Relaxed structures from a DFT study of the Al vacancy at the threading mixed (a+c) dislocation in AlN (P63mc)

They can include metastable forms and reference structures, such as a clean host or a free molecule. Learned potentials proposed many of the starting structures, and made any amorphous part.

The defect in the dipole's cell (Al335N336, net moment 1 μB), relaxed in r2SCAN:
671
Lattice="18.421 -18.8895 1.8583 18.7425 18.8895 -2.6399 0 0 9.9566" pbc="T T T"
N 21.327 8.979 -1.507
N 16.71 11.737 -1.472
N 22.897 11.653 -1.538
Al 27.563 7.185 -1.378
N 19.833 11.695 -1.424
N 15.296 14.494 -1.377
Al 25.959 9.841 -1.251
N 18.459 14.416 -1.259
N 21.55 14.375 -1.287
Al 13.503 9.94 -1.142
Al 26.167 4.59 -0.955
Al 15.122 7.201 -0.989
Al 24.472 7.205 -1.031
Al 22.888 9.87 -0.982
Al 24.466 12.517 -1.016
N 17.292 17.148 -0.993
N 20.375 17.097 -0.996
Al 18.276 7.211 -0.868
Al 21.391 7.199 -0.882
Al 16.662 9.917 -0.935
Al 19.796 9.893 -0.881
Al 15.141 12.65 -0.937
Al 16.854 4.514 -0.783
Al 23.092 4.517 -0.796
Al 18.3 12.599 -0.799
Al 21.407 12.569 -0.822
Al 34.462 1.01 -0.697
Al 27.935 2.027 -0.68
Al 19.989 4.516 -0.742
Al 31.392 1.293 -0.612
Al 18.699 1.819 -0.558
Al 21.794 1.82 -0.565
Al 24.883 1.855 -0.612
N 31.696 4.771 -0.562
Al 16.943 15.331 -0.62
Al 20.058 15.283 -0.59
Al 29.599 -0.499 -0.516
Al 23.606 -0.876 -0.346
Al 26.681 -0.794 -0.343
Al 18.887 18.01 -0.305
Al 33.207 3.77 -0.227
Al 25.468 -3.561 -0.082
Al 9.437 0.455 -0.075
N 30.392 -4.286 0.002
Al 6.54 0.78 0.042
Al 3.477 0.871 0.038
N 7.08 4.414 -0.027
Al 28.656 -3.456 0.144
Al 27.195 -6.245 0.203
Al 13.181 -3.68 0.229
N 8.832 7.099 0.304
Al 5.408 3.539 0.368
N 10.37 4.27 0.481
N 27.462 7.22 0.505
N 10.409 9.915 0.469
Al 30.361 -6.132 0.562
N 8.716 -4.672 0.629
Al 8.608 3.434 0.592
N 25.909 9.874 0.633
Al 11.77 -6.372 0.701
Al 7.186 6.207 0.692
N 11.969 7.113 0.662
N 7.18 -7.289 0.801
N 29.217 4.511 0.847
N 13.525 9.941 0.776
N 32.632 -1.609 0.894
N 26.078 4.564 0.92
N 15.136 7.189 0.924
N 24.443 7.206 0.86
N 22.863 9.885 0.911
N 24.415 12.557 0.872
Al 10.271 -9.026 0.984
Al 10.27 -3.88 0.992
N 13.689 4.41 0.973
Al 10.361 6.123 1.046
Al 29.044 6.445 0.96
N 18.285 7.204 1.036
N 21.386 7.197 1.015
N 16.672 9.919 0.972
N 19.789 9.901 1.019
N 15.158 12.664 0.973
Al 32.221 -3.427 1.085
N 16.872 4.493 1.126
N 23.076 4.504 1.1
Al 27.481 9 1.056
N 18.288 12.616 1.105
N 21.375 12.594 1.075
Al 8.748 -6.419 1.205
N 5.817 -4.581 1.164
N 34.493 1.025 1.205
N 27.938 1.921 1.195
N 19.999 4.503 1.159
Al 11.941 8.97 1.206
N 31.429 1.317 1.289
N 12.507 1.61 1.333
N 15.618 1.762 1.325
N 18.72 1.8 1.345
N 21.812 1.801 1.337
N 24.898 1.829 1.296
N 20.01 15.316 1.311
N 16.904 15.352 1.285
N 29.554 -0.57 1.367
Al 13.563 6.257 1.427
Al 26.006 6.345 1.388
Al 24.42 8.985 1.403
Al 13.521 11.779 1.369
N 7.788 -1.969 1.492
Al 12.172 3.438 1.549
Al 27.577 3.681 1.505
Al 15.082 9.019 1.469
Al 22.912 11.652 1.55
N 4.715 -1.838 1.593
N 11.322 -1.327 1.631
N 14.36 -0.993 1.637
N 17.451 -0.918 1.578
N 20.539 -0.908 1.554
N 23.622 -0.899 1.554
N 26.678 -0.843 1.556
Al 34.251 -0.805 1.571
N 33.288 3.794 1.639
Al 16.727 6.313 1.612
Al 22.948 6.305 1.587
Al 18.23 9.01 1.595
Al 21.342 8.988 1.575
Al 16.695 11.722 1.597
N 18.84 18.048 1.594
N 22.296 -14.389 1.685
N 19.157 -14.342 1.679
Al 7.378 -3.751 1.723
Al 15.336 3.582 1.729
Al 24.637 3.638 1.72
Al 19.856 6.31 1.66
Al 19.83 11.686 1.655
Al 15.259 14.45 1.685
N 16.057 -14.275 1.792
N 20.91 -11.689 1.842
N 19.252 -3.614 1.76
N 22.355 -3.619 1.752
N 25.489 -3.595 1.828
Al 31.323 -0.547 1.765
N 9.411 0.485 1.788
Al 18.47 3.613 1.797
Al 21.573 3.611 1.791
Al 18.435 14.39 1.814
Al 21.535 14.356 1.795
Al 18.815 -17.972 1.905
N 24.067 -11.737 1.919
N 17.803 -11.648 1.913
N 19.42 -8.994 1.933
N 22.543 -9.021 1.926
N 17.843 -6.308 1.947
N 20.941 -6.318 1.874
N 24.069 -6.322 1.926
N 16.181 -3.631 1.861
N 6.55 0.817 1.932
N 3.498 0.896 1.937
Al 29.574 1.299 1.875
Al 33.037 1.988 1.943
N 30.046 4.192 1.932
Al 4.385 -3.647 1.973
N 28.674 -3.48 2.047
Al 14.136 0.835 2.015
Al 17.211 0.898 2.004
Al 20.301 0.906 2.001
Al 23.394 0.917 1.983
Al 26.487 0.976 1.957
N 14.719 -11.593 2.148
N 16.33 -8.977 2.09
N 25.693 -9.028 2.061
N 27.222 -6.262 2.115
N 13.155 -3.753 2.096
Al 17.267 17.115 2.079
Al 20.347 17.072 2.079
Al 20.692 -15.294 2.175
Al 17.584 -15.25 2.224
N 14.778 -6.334 2.167
Al 19.03 -1.803 2.22
Al 22.116 -1.801 2.208
Al 25.206 -1.769 2.234
Al 28.299 -1.643 2.241
Al 11.171 0.524 2.176
Al 15.956 -1.822 2.285
Al 9.486 -1.49 2.329
Al 6.334 -1.019 2.268
Al 3.228 -0.925 2.315
N 5.431 3.574 2.275
Al 19.341 -12.584 2.402
Al 22.454 -12.618 2.4
N 13.256 -8.957 2.416
Al 17.746 -4.506 2.449
Al 20.823 -4.508 2.383
Al 23.945 -4.5 2.419
Al 12.904 -1.963 2.392
Al 31.811 4.63 2.43
Al 16.266 -12.537 2.543
Al 20.972 -9.906 2.489
Al 24.099 -9.932 2.549
Al 19.404 -7.202 2.51
Al 22.508 -7.214 2.494
N 30.409 -6.139 2.484
N 8.617 3.435 2.48
N 11.681 -11.559 2.642
Al 17.885 -9.883 2.575
Al 25.651 -7.197 2.611
N 11.712 -6.332 2.579
Al 14.723 -4.546 2.644
Al 27.123 -4.417 2.576
Al 8.183 1.593 2.64
Al 5.097 1.743 2.637
Al 2.011 1.802 2.625
N 7.215 6.226 2.602
Al 16.342 -7.203 2.668
Al 14.824 -9.855 2.825
Al 27.245 -9.948 2.755
N 10.142 -3.653 2.761
N 28.934 6.455 2.817
Al 13.239 -12.489 2.912
N 10.199 -8.981 2.863
Al 28.803 -7.122 2.877
N 27.418 9 2.944
Al 13.296 -7.197 2.991
N 32.165 -3.445 2.968
Al 7.085 4.375 3.035
N 10.419 6.125 2.969
N 8.686 -6.355 3.083
Al 11.703 -4.544 3.096
Al 30.429 -4.303 3.083
N 11.975 8.959 3.123
Al 11.787 -9.829 3.251
N 27.503 3.677 3.34
N 13.591 6.242 3.338
N 25.953 6.317 3.282
N 24.379 8.969 3.293
N 13.546 11.788 3.287
N 12.15 3.451 3.44
Al 8.803 7.087 3.364
N 15.1 9.017 3.38
N 22.894 11.657 3.441
Al 10.261 -7.236 3.451
N 34.204 -0.774 3.466
Al 28.97 4.74 3.491
N 16.723 6.299 3.518
N 22.906 6.281 3.483
N 18.228 9.009 3.499
N 21.321 8.981 3.472
Al 10.381 9.911 3.531
N 16.708 11.739 3.506
N 7.278 -3.662 3.59
N 31.261 -0.562 3.636
N 15.314 3.563 3.636
N 24.579 3.603 3.618
Al 10.427 4.301 3.571
N 19.832 6.293 3.561
N 19.831 11.697 3.555
N 15.293 14.5 3.602
Al 8.833 -4.618 3.748
N 18.437 3.589 3.702
N 21.527 3.581 3.692
Al 11.952 7.125 3.722
Al 27.483 7.287 3.653
Al 25.938 9.871 3.733
N 18.457 14.419 3.72
N 21.548 14.377 3.691
N 18.839 -17.948 3.807
N 29.601 1.459 3.8
N 33.036 2.026 3.817
Al 13.502 9.941 3.837
Al 7.223 -7.26 3.896
N 4.319 -3.602 3.865
N 14.11 0.802 3.911
N 17.178 0.867 3.904
N 20.262 0.874 3.903
N 23.355 0.883 3.884
N 26.475 0.965 3.861
Al 24.445 7.214 3.948
Al 32.619 -1.672 3.973
Al 13.666 4.453 4.034
Al 15.12 7.202 3.989
Al 16.66 9.919 4.043
Al 22.879 9.875 3.998
Al 24.458 12.528 3.964
Al 15.14 12.654 4.041
N 20.373 17.098 3.982
N 17.287 17.153 3.983
N 20.714 -15.267 4.078
N 17.612 -15.223 4.121
N 18.991 -1.834 4.12
N 22.082 -1.831 4.11
N 25.18 -1.797 4.136
N 28.268 -1.663 4.131
N 11.155 0.557 4.052
Al 26.083 4.587 4.065
Al 18.272 7.213 4.11
Al 21.381 7.202 4.098
Al 19.792 9.895 4.098
N 15.916 -1.859 4.182
N 9.427 -1.38 4.233
N 6.276 -0.964 4.172
N 3.174 -0.881 4.216
Al 16.85 4.514 4.196
Al 19.977 4.517 4.238
Al 23.053 4.523 4.194
Al 18.298 12.601 4.18
Al 21.403 12.572 4.157
N 19.347 -12.561 4.299
N 22.47 -12.594 4.304
Al 5.829 -4.597 4.261
N 17.706 -4.532 4.343
N 20.796 -4.528 4.284
N 23.932 -4.517 4.327
N 12.884 -2.017 4.272
Al 34.49 0.974 4.288
Al 31.457 1.196 4.282
Al 27.918 2.083 4.31
N 16.264 -12.507 4.432
N 20.97 -9.895 4.389
N 19.382 -7.208 4.407
N 22.502 -7.218 4.398
Al 12.507 1.676 4.403
Al 15.602 1.793 4.399
Al 18.698 1.818 4.42
Al 21.79 1.818 4.414
Al 24.872 1.853 4.37
N 31.715 4.586 4.359
Al 16.942 15.335 4.359
Al 20.056 15.285 4.389
Al 17.353 -17.039 4.516
N 17.868 -9.872 4.468
N 24.113 -9.924 4.458
N 25.663 -7.205 4.525
N 14.662 -4.579 4.529
N 27.127 -4.439 4.493
Al 29.575 -0.453 4.509
N 8.135 1.655 4.532
N 1.971 1.843 4.524
N 5.059 1.789 4.537
N 16.302 -7.212 4.558
Al 7.734 -2.039 4.591
Al 20.518 -0.891 4.631
Al 23.602 -0.879 4.634
Al 26.672 -0.797 4.642
N 27.274 -9.956 4.672
N 14.79 -9.851 4.713
Al 4.683 -1.868 4.669
Al 11.291 -1.209 4.725
Al 14.346 -0.951 4.713
Al 17.434 -0.894 4.656
Al 33.332 3.703 4.678
Al 18.885 18.012 4.674
Al 19.201 -14.374 4.755
Al 22.318 -14.417 4.757
N 13.206 -12.454 4.8
N 28.835 -7.138 4.796
Al 19.24 -3.598 4.838
Al 22.336 -3.601 4.825
Al 16.141 -14.307 4.865
Al 20.926 -11.702 4.918
N 13.24 -7.219 4.875
Al 16.181 -3.605 4.946
Al 25.466 -3.562 4.899
Al 9.437 0.455 4.901
Al 17.839 -11.665 4.994
Al 24.063 -11.749 4.987
Al 19.432 -8.994 5.013
Al 22.538 -9.019 4.999
Al 17.85 -6.296 5.031
Al 20.934 -6.307 4.951
Al 24.052 -6.306 4.998
N 11.618 -4.622 4.965
N 30.39 -4.288 4.976
Al 6.541 0.78 5.02
Al 3.48 0.869 5.016
N 7.083 4.415 4.951
N 11.736 -9.841 5.128
Al 25.674 -9.027 5.127
Al 28.662 -3.453 5.123
Al 14.794 -11.63 5.245
Al 16.362 -8.979 5.179
Al 27.196 -6.243 5.182
Al 13.182 -3.677 5.207
N 10.202 -7.263 5.33
Al 14.804 -6.314 5.262
Al 5.412 3.539 5.346
N 28.989 4.685 5.317
N 8.833 7.1 5.282
N 10.409 9.918 5.448
Al 13.314 -8.966 5.513
Al 30.361 -6.13 5.541
Al 30.516 3.786 5.549
N 10.371 4.271 5.46
N 27.476 7.256 5.53
N 8.714 -4.658 5.61
Al 8.609 3.434 5.57
N 11.969 7.114 5.64
N 25.912 9.88 5.619
Al 11.786 -11.571 5.748
Al 11.768 -6.361 5.679
Al 7.187 6.207 5.67
N 7.17 -7.269 5.779
N 24.443 7.205 5.833
N 13.526 9.942 5.754
N 32.625 -1.601 5.876
Al 29.061 6.401 5.934
N 15.137 7.189 5.903
N 22.863 9.885 5.89
N 24.415 12.56 5.852
Al 10.254 -8.999 5.959
Al 10.27 -3.866 5.974
N 13.689 4.41 5.952
N 26.148 4.551 5.955
Al 10.362 6.123 6.024
N 18.286 7.204 6.015
N 21.389 7.196 5.994
N 16.672 9.92 5.951
N 19.789 9.901 5.998
N 15.158 12.667 5.951
N 5.814 -4.573 6.143
Al 32.223 -3.418 6.075
N 16.873 4.493 6.105
N 20.003 4.502 6.14
N 23.089 4.505 6.087
Al 27.49 9.018 6.058
N 18.288 12.618 6.083
N 21.375 12.595 6.054
Al 8.742 -6.404 6.184
N 34.494 1.03 6.193
N 31.472 1.32 6.156
N 27.98 2.031 6.203
Al 11.941 8.971 6.184
N 12.508 1.61 6.311
N 15.619 1.762 6.303
N 18.721 1.799 6.323
N 21.816 1.801 6.314
N 24.901 1.827 6.263
Al 13.521 11.781 6.348
N 20.01 15.319 6.29
N 16.904 15.359 6.265
N 17.317 -17 6.414
N 29.545 -0.491 6.367
Al 13.564 6.257 6.406
Al 26.013 6.352 6.364
Al 15.083 9.02 6.448
Al 24.422 8.984 6.381
N 7.786 -1.964 6.472
N 20.539 -0.908 6.532
N 23.622 -0.897 6.533
N 26.681 -0.82 6.531
Al 12.172 3.438 6.527
Al 22.912 11.652 6.529
N 4.713 -1.835 6.571
N 11.319 -1.33 6.609
N 14.359 -0.995 6.615
N 17.45 -0.918 6.557
Al 34.247 -0.799 6.557
Al 27.792 3.836 6.598
N 33.343 3.796 6.557
Al 16.728 6.313 6.591
Al 19.858 6.309 6.639
Al 22.954 6.306 6.571
Al 18.231 9.01 6.574
Al 21.343 8.988 6.554
Al 16.695 11.723 6.576
Al 19.83 11.687 6.634
N 18.843 18.053 6.573
N 22.302 -14.389 6.663
N 16.107 -14.273 6.748
N 19.174 -14.343 6.653
Al 7.375 -3.744 6.704
N 19.252 -3.615 6.738
N 22.355 -3.617 6.73
Al 31.312 -0.511 6.739
Al 15.337 3.582 6.708
Al 24.673 3.636 6.69
Al 15.261 14.453 6.665
N 20.915 -11.688 6.819
N 16.181 -3.633 6.84
N 25.491 -3.585 6.807
N 9.412 0.487 6.765
Al 18.473 3.613 6.776
Al 21.583 3.61 6.771
Al 18.434 14.394 6.792
Al 21.534 14.357 6.774
Al 18.825 -17.979 6.884
N 24.07 -11.736 6.897
N 17.811 -11.649 6.888
N 19.421 -8.994 6.911
N 22.545 -9.02 6.904
N 17.842 -6.311 6.926
N 20.941 -6.318 6.852
N 24.071 -6.318 6.904
N 6.55 0.819 6.91
N 3.499 0.897 6.915
Al 26.522 1.018 6.908
Al 33.025 2.013 6.935
N 25.694 -9.026 7.039
Al 4.382 -3.643 6.952
N 28.679 -3.463 7.019
Al 14.136 0.834 6.994
Al 17.212 0.898 6.982
Al 20.303 0.906 6.979
Al 23.403 0.922 6.961
Al 29.67 1.501 6.964
N 14.735 -11.629 7.128
N 16.33 -8.986 7.069
N 14.78 -6.338 7.146
N 27.224 -6.256 7.093
N 13.156 -3.755 7.074
Al 17.269 17.126 7.06
Al 20.348 17.075 7.058
Al 17.617 -15.257 7.199
Al 20.702 -15.296 7.154
Al 19.03 -1.803 7.199
Al 22.118 -1.799 7.187
Al 25.213 -1.753 7.212
Al 28.306 -1.612 7.207
Al 6.331 -1.015 7.248
Al 11.173 0.525 7.154
Al 15.956 -1.823 7.264
Al 9.481 -1.479 7.307
Al 3.226 -0.923 7.294
N 5.433 3.575 7.254
N 30.444 3.553 7.319
Al 19.35 -12.585 7.38
Al 22.458 -12.618 7.379
N 13.265 -8.967 7.395
Al 17.746 -4.508 7.427
Al 20.824 -4.508 7.362
Al 23.948 -4.495 7.396
Al 12.902 -1.966 7.371
Al 16.291 -12.548 7.529
Al 20.975 -9.905 7.467
Al 24.101 -9.93 7.527
Al 19.405 -7.203 7.488
Al 22.509 -7.212 7.472
N 30.41 -6.134 7.464
N 8.619 3.436 7.459
N 11.716 -11.583 7.609
Al 17.889 -9.886 7.553
Al 16.342 -7.209 7.647
Al 25.653 -7.193 7.589
N 11.718 -6.337 7.557
Al 14.723 -4.55 7.623
Al 27.129 -4.405 7.552
Al 8.183 1.594 7.619
Al 5.097 1.744 7.616
Al 2.011 1.803 7.604
Al 31.954 4.601 7.586
N 7.216 6.227 7.581
Al 27.246 -9.947 7.733
N 10.145 -3.658 7.747
Al 14.826 -9.873 7.802
N 10.211 -8.989 7.838
N 29.04 6.234 7.83
Al 13.258 -12.537 7.858
Al 28.803 -7.119 7.855
N 10.419 6.125 7.947
N 27.453 8.949 7.937
Al 13.3 -7.206 7.97
N 32.167 -3.438 7.955
Al 7.085 4.376 8.013
N 8.691 -6.36 8.062
Al 11.706 -4.551 8.075
Al 30.431 -4.296 8.064
N 11.976 8.959 8.101
Al 11.798 -9.853 8.226
N 25.971 6.309 8.24
N 13.592 6.242 8.317
Al 8.804 7.087 8.342
N 24.388 8.96 8.269
N 13.547 11.787 8.265
Al 10.268 -7.243 8.427
N 34.215 -0.754 8.449
N 12.151 3.451 8.419
N 15.101 9.016 8.359
N 27.778 3.771 8.528
Al 10.427 4.301 8.549
N 16.725 6.299 8.497
N 19.839 6.292 8.539
N 22.923 6.28 8.465
N 18.23 9.008 8.477
Al 10.382 9.91 8.509
N 7.279 -3.663 8.57
N 31.307 -0.509 8.614
N 15.317 3.562 8.615
N 24.641 3.6 8.579
Al 8.833 -4.622 8.725
N 18.445 3.589 8.68
N 21.549 3.583 8.67
Al 29.581 4.477 8.744
Al 11.952 7.125 8.7
N 18.841 -17.948 8.786
N 4.319 -3.6 8.844
N 26.465 0.973 8.811
N 29.557 1.326 8.844
N 32.991 2.079 8.827
Al 7.224 -7.255 8.878
Al 32.631 -1.649 8.946
N 14.11 0.802 8.89
N 17.179 0.867 8.882
N 20.264 0.876 8.881
N 23.36 0.889 8.865
N 11.156 0.556 9.03
Al 13.667 4.453 9.013
N 20.72 -15.267 9.058
N 17.63 -15.223 9.097
N 18.992 -1.833 9.098
N 22.084 -1.829 9.088
N 25.184 -1.792 9.114
N 28.265 -1.687 9.103
Al 5.829 -4.596 9.24
N 15.916 -1.86 9.16
N 9.425 -1.378 9.21
N 6.276 -0.963 9.15
N 3.175 -0.879 9.195
N 19.354 -12.561 9.277
N 22.472 -12.593 9.282
N 17.706 -4.532 9.322
N 20.797 -4.527 9.262
N 23.933 -4.515 9.304
N 12.884 -2.019 9.251
N 16.284 -12.513 9.416
N 17.872 -9.872 9.446
N 20.972 -9.894 9.367
N 24.113 -9.924 9.436
N 19.383 -7.207 9.385
N 22.503 -7.217 9.376
Al 12.508 1.676 9.381
Al 15.602 1.792 9.377
Al 17.354 -17.037 9.495
N 16.302 -7.215 9.536
N 25.663 -7.206 9.502
N 14.661 -4.583 9.508
N 27.126 -4.443 9.47
N 8.134 1.656 9.511
N 1.967 1.844 9.503
N 5.057 1.79 9.515
Al 7.735 -2.039 9.569
Al 4.683 -1.866 9.648
Al 17.434 -0.894 9.634
Al 20.519 -0.89 9.609
Al 19.208 -14.373 9.737
Al 22.32 -14.417 9.737
N 13.239 -12.509 9.721
N 27.274 -9.956 9.65
N 14.794 -9.862 9.686
Al 11.29 -1.21 9.704
Al 14.346 -0.952 9.691
N 28.835 -7.138 9.774
Al 19.24 -3.597 9.816
Al 22.337 -3.599 9.803
Al 16.159 -14.313 9.854
Al 20.929 -11.701 9.897
N 13.24 -7.234 9.854
Al 20.935 -6.306 9.929
N 11.622 -4.633 9.944
Al 16.18 -3.607 9.924
Al 17.847 -11.663 9.977
Al 24.064 -11.749 9.965
Al 19.433 -8.993 9.992
Al 22.539 -9.018 9.977
Al 17.849 -6.297 10.009
Al 24.053 -6.305 9.976
N 11.746 -9.891 10.106
Al 25.674 -9.027 10.105
Al 14.794 -11.643 10.213
Al 16.361 -8.983 10.156
Al 14.801 -6.32 10.24
N 10.209 -7.286 10.307
Al 13.313 -8.986 10.489
Al 11.815 -11.644 10.713
N 17.306 -16.991 11.391
